Relaxed structures: Im-3m Li(110) on P6/mmm VB2(10-11)

10 cells of Li(110) on 7 of VB2(10-11), with [1-1-1] along [1-10-1]; the film is strained by +0.0% and −2.8% in the plane and +1.3% along its normal. The learned potential PET-MAD placed the film on the substrate, for up to three pairs of terminations. DFT then relaxed up to 6 Å on each side of the interface, with the rest of the substrate held and the rest of the film rigid, and the same atoms of each slab alone.

The interface (B84Li50V42), relaxed in r2SCAN+rVV10:
176
Lattice="-4.4784 -3.9666 0 7.464 -11.8999 0 0 0 35.84" pbc="T T F"
B 2.987 -14.654 6.926
B 1.494 -10.687 6.926
B 4.479 -10.687 6.926
B 0.001 -6.72 6.926
B 2.987 -6.72 6.926
B -1.492 -2.754 6.926
B 1.494 -2.754 6.926
V 2.986 -12.304 7.348
V 5.971 -12.304 7.348
V -1.493 -8.338 7.348
V 1.493 -8.338 7.348
V 4.478 -8.338 7.348
V -2.986 -4.371 7.348
V 0 -4.371 7.348
B 4.479 -14.017 7.351
B 0 -10.05 7.351
B 2.986 -10.05 7.351
B 5.971 -10.05 7.351
B -1.492 -6.083 7.351
B 1.493 -6.083 7.351
B 0 -2.117 7.351
B 1.493 -12.961 8.849
B 4.479 -12.961 8.849
B 0 -8.994 8.849
B 2.986 -8.994 8.849
B -1.492 -5.028 8.849
B 1.493 -5.028 8.849
B 0 -1.061 8.849
V 2.986 -14.659 9.221
V 1.494 -10.692 9.221
V 4.479 -10.692 9.221
V 0.001 -6.725 9.221
V 2.987 -6.725 9.221
V -1.492 -2.759 9.221
V 1.494 -2.759 9.221
B 2.986 -12.395 9.512
B 5.971 -12.395 9.512
B -1.493 -8.428 9.512
B 1.493 -8.428 9.512
B 4.479 -8.428 9.512
B -2.985 -4.462 9.512
B 0 -4.462 9.512
B 2.985 -11.277 10.824
B 5.971 -11.277 10.824
B -1.493 -7.311 10.824
B 1.492 -7.311 10.824
B 4.478 -7.311 10.824
B -2.986 -3.344 10.824
B 0 -3.344 10.824
V 1.493 -12.989 11.145
V 4.478 -12.989 11.145
V 0 -9.023 11.145
V 2.986 -9.023 11.145
V -1.493 -5.056 11.145
V 1.493 -5.056 11.145
V 0 -1.09 11.145
B 2.986 -14.692 11.472
B 1.493 -10.725 11.472
B 4.478 -10.725 11.472
B 0 -6.759 11.472
B 2.986 -6.759 11.472
B -1.493 -2.792 11.472
B 1.493 -2.792 11.472
B 2.986 -13.568 12.779
B 1.493 -9.602 12.779
B 4.478 -9.602 12.779
B -2.986 -5.635 12.779
B 0 -5.635 12.779
B 2.986 -5.635 12.779
B -1.493 -1.668 12.779
V 2.986 -11.303 13.088
V 5.971 -11.302 13.091
V -1.493 -7.335 13.094
V 1.492 -7.335 13.094
V 4.478 -7.335 13.09
V -2.986 -3.369 13.09
V 0 -3.37 13.089
B 1.492 -13.009 13.426
B 4.479 -13.009 13.429
B 0 -9.041 13.433
B 2.985 -9.043 13.43
B -1.492 -5.076 13.426
B 1.494 -5.076 13.431
B -0.001 -1.109 13.429
B 2.982 -15.851 14.741
B 1.491 -11.885 14.734
B 4.481 -11.884 14.74
B 2.981 -7.92 14.741
B -1.495 -3.951 14.732
B 1.497 -3.951 14.743
B -0.001 -7.918 14.751
V 2.981 -13.582 15.05
V 4.479 -9.619 15.047
V -2.984 -5.651 15.044
V 1.493 -9.617 15.055
V -0.003 -5.648 15.051
V 2.983 -5.645 15.064
V -1.493 -1.677 15.056
B 2.987 -11.318 15.391
B 5.972 -11.311 15.409
B -1.49 -7.347 15.414
B 1.492 -7.346 15.406
B 4.473 -7.349 15.39
B -2.99 -3.378 15.389
B 0 -3.381 15.387
B 4.472 -14.192 16.818
B -0.009 -10.235 16.817
B 2.983 -10.243 16.833
B 1.487 -6.26 16.845
B -0.005 -2.299 16.814
V 1.483 -11.939 16.874
V 4.482 -11.943 16.89
B 5.968 -10.239 16.885
V 0.02 -7.975 16.91
V 2.985 -7.977 16.894
B -1.499 -6.276 16.891
V -1.501 -3.995 16.869
V 1.485 -4.002 16.897
V 0.012 -0.039 16.895
B -3.002 -5.665 17.347
B 2.985 -13.585 17.372
B 1.489 -9.671 17.384
B 4.462 -9.635 17.362
B 2.985 -5.669 17.404
B -0.013 -5.641 17.352
B -1.494 -1.72 17.391
Li 4.41 -14.431 19.019
Li 3.102 -10.958 19.015
Li -0.035 -10.657 19.006
Li 0.07 -2.742 19.015
Li 5.871 -9.557 19.133
Li 1.33 -6.014 19.071
Li -1.311 -8.003 19.239
Li -1.652 -5.415 19.154
Li 6.094 -12.182 19.273
Li 1.821 -8.556 19.383
Li -3.702 -4.38 21.519
Li 3.935 -8.744 21.562
Li 2.812 -13.459 21.677
Li 1.633 -10.702 21.726
Li 2.858 -6.022 21.708
Li -0.291 -5.101 21.676
Li 1.856 -3.133 21.739
Li -1.476 -2.395 21.737
Li 4.954 -11.444 21.76
Li 0.505 -7.899 21.756
Li 4.392 -13.757 24.174
Li 6.631 -11.774 24.174
Li 3.347 -10.98 24.174
Li 0.063 -10.187 24.174
Li 5.586 -8.997 24.174
Li 2.302 -8.204 24.174
Li -0.982 -7.411 24.174
Li 1.257 -5.427 24.174
Li -2.027 -4.634 24.174
Li 0.212 -2.651 24.174
Li 2.746 -13.371 26.613
Li 4.985 -11.388 26.613
Li 1.701 -10.595 26.613
Li 3.94 -8.611 26.613
Li 0.656 -7.818 26.613
Li 2.895 -5.835 26.613
Li -0.389 -5.042 26.613
Li -3.673 -4.248 26.613
Li 1.85 -3.058 26.613
Li -1.434 -2.265 26.613
Li 4.384 -13.758 29
Li 6.623 -11.775 29
Li 3.339 -10.982 29
Li 0.055 -10.189 29
Li 5.578 -8.999 29
Li 2.294 -8.205 29
Li -0.99 -7.412 29
Li 1.249 -5.429 29
Li -2.035 -4.635 29
Li 0.204 -2.652 29

The strained slab of Im-3m Li(110) alone (Li50), relaxed in r2SCAN+rVV10:
50
Lattice="-4.4784 -3.9666 0 7.464 -11.8999 0 0 0 23.04" pbc="T T F"
Li 4.319 -14.098 6.712
Li 6.568 -12.124 6.7
Li 3.289 -11.31 6.701
Li -0.044 -10.533 6.675
Li 5.507 -9.321 6.741
Li 2.197 -8.558 6.738
Li -1.067 -7.748 6.729
Li 1.17 -5.767 6.691
Li -2.084 -4.963 6.726
Li 0.152 -2.981 6.721
Li 2.741 -13.481 9.11
Li 4.977 -11.497 9.099
Li 1.657 -10.72 9.078
Li 3.899 -8.739 9.12
Li 0.625 -7.925 9.116
Li 2.869 -5.95 9.085
Li -0.391 -5.145 9.106
Li -3.69 -4.354 9.109
Li 1.839 -3.153 9.115
Li -1.451 -2.376 9.1
Li 4.399 -13.75 11.54
Li 6.639 -11.767 11.54
Li 3.354 -10.973 11.54
Li 0.07 -10.18 11.54
Li 5.594 -8.99 11.54
Li 2.309 -8.197 11.54
Li -0.975 -7.403 11.54
Li 1.264 -5.42 11.54
Li -2.02 -4.627 11.54
Li 0.22 -2.643 11.54
Li 2.753 -13.364 13.979
Li 4.993 -11.381 13.979
Li 1.708 -10.588 13.979
Li 3.948 -8.604 13.979
Li 0.663 -7.811 13.979
Li 2.903 -5.828 13.979
Li -0.382 -5.034 13.979
Li -3.666 -4.241 13.979
Li 1.858 -3.051 13.979
Li -1.426 -2.258 13.979
Li 4.391 -13.751 16.365
Li 6.63 -11.768 16.365
Li 3.346 -10.975 16.365
Li 0.062 -10.181 16.365
Li 5.585 -8.991 16.365
Li 2.301 -8.198 16.365
Li -0.983 -7.405 16.365
Li 1.256 -5.421 16.365
Li -2.028 -4.628 16.365
Li 0.211 -2.645 16.365
